Relaxed surfaces of LaC2 (I4/mmm)

Miller indices refer to the conventional cell with roughly a = 3.9 Å, c = 6.6 Å. A slab's termination, or an adsorbate's site, needn't be the most stable one. Unless it was free, the lattice is the bulk crystal's, which may come from another functional.

A (110) slab (6 C and 3 La atoms), relaxed in r2SCAN:
9
Lattice="4.316 0 0 -0.6945 4.2597 0 0 0 21.2311" pbc="T T F"
C 2.298 1.716 7.779
C 1.324 2.544 7.779
La 0 0 7.981
C 3.817 0.424 10.616
La 1.811 2.13 10.616
C -0.196 3.836 10.616
La 0 0 13.25
C 2.298 1.716 13.452
C 1.324 2.544 13.452

A (110) slab with O added as an adsorbate (12 C, 6 La and 1 O atoms), relaxed in r2SCAN with the first 12 atoms held:
19
Lattice="3.6215 4.2597 0 -5.0105 4.2597 0 0 0 21.2311" pbc="T T F"
C -2.018 1.716 6.529
C -2.992 2.544 6.529
C 1.324 2.544 6.529
C -2.713 5.976 6.529
La 0 0 6.731
La -0.694 4.26 6.731
C -0.499 0.424 9.366
La -2.505 2.13 9.366
La 1.811 2.13 9.366
C -4.512 3.836 9.366
C -0.196 3.836 9.366
C -1.193 4.684 9.366
C 1.72 2.552 11.977
C 1.206 5.968 11.977
C -2.474 5.873 12.184
C 0.388 6.906 12.183
La -0.098 0.342 12.44
La -0.598 3.919 12.437
O -0.348 2.131 13.629

A (110) slab with O added as an adsorbate (12 C, 6 La and 1 O atoms), relaxed in r2SCAN with the first 12 atoms held:
19
Lattice="3.6215 4.2597 0 -5.0105 4.2597 0 0 0 21.2311" pbc="T T F"
C -2.018 1.716 6.529
C -2.992 2.544 6.529
C 1.324 2.544 6.529
C -2.713 5.976 6.529
La 0 0 6.731
La -0.694 4.26 6.731
C -0.499 0.424 9.366
La -2.505 2.13 9.366
La 1.811 2.13 9.366
C -4.512 3.836 9.366
C -0.196 3.836 9.366
C -1.193 4.684 9.366
La -4.81 4.096 12.008
La -0.687 4.261 11.962
C 1.362 2.519 12.089
C -2.808 2.395 12.163
C -2.67 5.948 12.152
C -2.028 1.732 12.931
O -1.281 1.09 13.672

A (110) slab (12 C and 6 La atoms), relaxed in r2SCAN with the first 12 atoms held:
18
Lattice="3.6215 4.2597 0 -5.0105 4.2597 0 0 0 21.2311" pbc="T T F"
C -2.018 1.716 6.529
C -2.992 2.544 6.529
C 1.324 2.544 6.529
C -2.713 5.976 6.529
La 0 0 6.731
La -0.694 4.26 6.731
C -0.499 0.424 9.366
La -2.505 2.13 9.366
La 1.811 2.13 9.366
C -4.512 3.836 9.366
C -0.196 3.836 9.366
C -1.193 4.684 9.366
La 0 0 11.997
La -0.695 4.26 11.997
C -2.019 1.716 12.205
C -2.992 2.545 12.206
C 1.324 2.544 12.204
C -2.713 5.976 12.205

A (110) slab (12 C and 6 La atoms), relaxed in r2SCAN:
18
Lattice="4.316 0 0 -0.6945 4.2597 0 0 0 29.6178" pbc="T T F"
C 2.299 1.715 7.792
C 1.323 2.545 7.792
La 0 0 7.959
C 3.822 0.42 10.61
La 1.811 2.13 10.647
C -0.2 3.84 10.61
La 0 0 13.398
C 2.301 1.713 13.42
C 1.321 2.547 13.42
C 3.826 0.417 16.197
La 1.811 2.13 16.22
C -0.204 3.843 16.197
La 0 0 18.971
C 2.305 1.71 19.008
C 1.317 2.55 19.008
La 1.811 2.13 21.659
C 3.828 0.415 21.825
C -0.207 3.845 21.825
